Relaxed structures: Hf11Ru

Biaxial strain was applied to Hf11Ru in the (010) plane. Positive strain is tensile. The atoms and the rest of the lattice relaxed, so that the only stress is the imposed one.

Hf11Ru (Immm), relaxed in PBEsol (VASP):
{"group": "Immm", "cell": {"a": 4.699, "b": 7.369, "c": 14.312}, "sites": [["Hf", "2a", 0, 0, 0], ["Hf", "4h", 0, 0.2237, 0.5], ["Hf", "4i", 0, 0, 0.3033], ["Hf", "4j", 0, 0.5, 0.341], ["Hf", "8l", 0, 0.2821, 0.1488], ["Ru", "2d", 0, 0.5, 0]]}

Hf11Ru (Immm), -1.2% biaxial strain in the (010) plane, relaxed in r2SCAN (VASP):
{"group": "Immm", "cell": {"a": 4.719, "b": 7.525, "c": 14.284}, "sites": [["Hf", "2a", 0, 0, 0], ["Hf", "4h", 0, 0.2204, 0.5], ["Hf", "4i", 0, 0, 0.3027], ["Hf", "4j", 0, 0.5, 0.3423], ["Hf", "8l", 0, 0.283, 0.1491], ["Ru", "2d", 0, 0.5, 0]]}

Hf11Ru (Immm), -1.2% biaxial strain in the (010) plane, relaxed in PBEsol (VASP):
{"group": "Immm", "cell": {"a": 4.643, "b": 7.502, "c": 14.139}, "sites": [["Hf", "2a", 0, 0, 0], ["Hf", "4h", 0, 0.2214, 0.5], ["Hf", "4i", 0, 0, 0.3025], ["Hf", "4j", 0, 0.5, 0.3421], ["Hf", "8l", 0, 0.2819, 0.1499], ["Ru", "2d", 0, 0.5, 0]]}

Hf11Ru (Immm), -2.4% biaxial strain in the (010) plane, relaxed in r2SCAN (VASP):
{"group": "Immm", "cell": {"a": 4.661, "b": 7.657, "c": 14.111}, "sites": [["Hf", "2a", 0, 0, 0], ["Hf", "4h", 0, 0.2181, 0.5], ["Hf", "4i", 0, 0, 0.3019], ["Hf", "4j", 0, 0.5, 0.3432], ["Hf", "8l", 0, 0.2827, 0.1505], ["Ru", "2d", 0, 0.5, 0]]}

Hf11Ru (Immm), -2.4% biaxial strain in the (010) plane, relaxed in PBEsol (VASP):
{"group": "Immm", "cell": {"a": 4.586, "b": 7.64, "c": 13.967}, "sites": [["Hf", "2a", 0, 0, 0], ["Hf", "4h", 0, 0.2189, 0.5], ["Hf", "4i", 0, 0, 0.302], ["Hf", "4j", 0, 0.5, 0.343], ["Hf", "8l", 0, 0.2814, 0.1514], ["Ru", "2d", 0, 0.5, 0]]}

Hf11Ru (Immm), -3.6% biaxial strain in the (010) plane, relaxed in r2SCAN (VASP):
{"group": "Immm", "cell": {"a": 4.604, "b": 7.792, "c": 13.937}, "sites": [["Hf", "2a", 0, 0, 0], ["Hf", "4h", 0, 0.2157, 0.5], ["Hf", "4i", 0, 0, 0.3016], ["Hf", "4j", 0, 0.5, 0.3439], ["Hf", "8l", 0, 0.2819, 0.1521], ["Ru", "2d", 0, 0.5, 0]]}

Hf11Ru (Immm), -3.6% biaxial strain in the (010) plane, relaxed in PBEsol (VASP):
{"group": "Immm", "cell": {"a": 4.53, "b": 7.781, "c": 13.795}, "sites": [["Hf", "2a", 0, 0, 0], ["Hf", "4h", 0, 0.216, 0.5], ["Hf", "4i", 0, 0, 0.3018], ["Hf", "4j", 0, 0.5, 0.3437], ["Hf", "8l", 0, 0.2804, 0.1532], ["Ru", "2d", 0, 0.5, 0]]}

Hf11Ru (Immm), -3.6% biaxial strain in the (010) plane, other dimensions held, relaxed in r2SCAN (VASP):
{"group": "Immm", "cell": {"a": 4.604, "b": 7.398, "c": 13.937}, "sites": [["Hf", "2a", 0, 0, 0], ["Hf", "4h", 0, 0.2215, 0.5], ["Hf", "4i", 0, 0, 0.3034], ["Hf", "4j", 0, 0.5, 0.342], ["Hf", "8l", 0, 0.281, 0.1511], ["Ru", "2d", 0, 0.5, 0]]}

Hf11Ru (Immm), -3.6% biaxial strain in the (010) plane, other dimensions held, relaxed in PBEsol (VASP):
{"group": "Immm", "cell": {"a": 4.53, "b": 7.37, "c": 13.795}, "sites": [["Hf", "2a", 0, 0, 0], ["Hf", "4h", 0, 0.2223, 0.5], ["Hf", "4i", 0, 0, 0.3041], ["Hf", "4j", 0, 0.5, 0.3416], ["Hf", "8l", 0, 0.2792, 0.1525], ["Ru", "2d", 0, 0.5, 0]]}
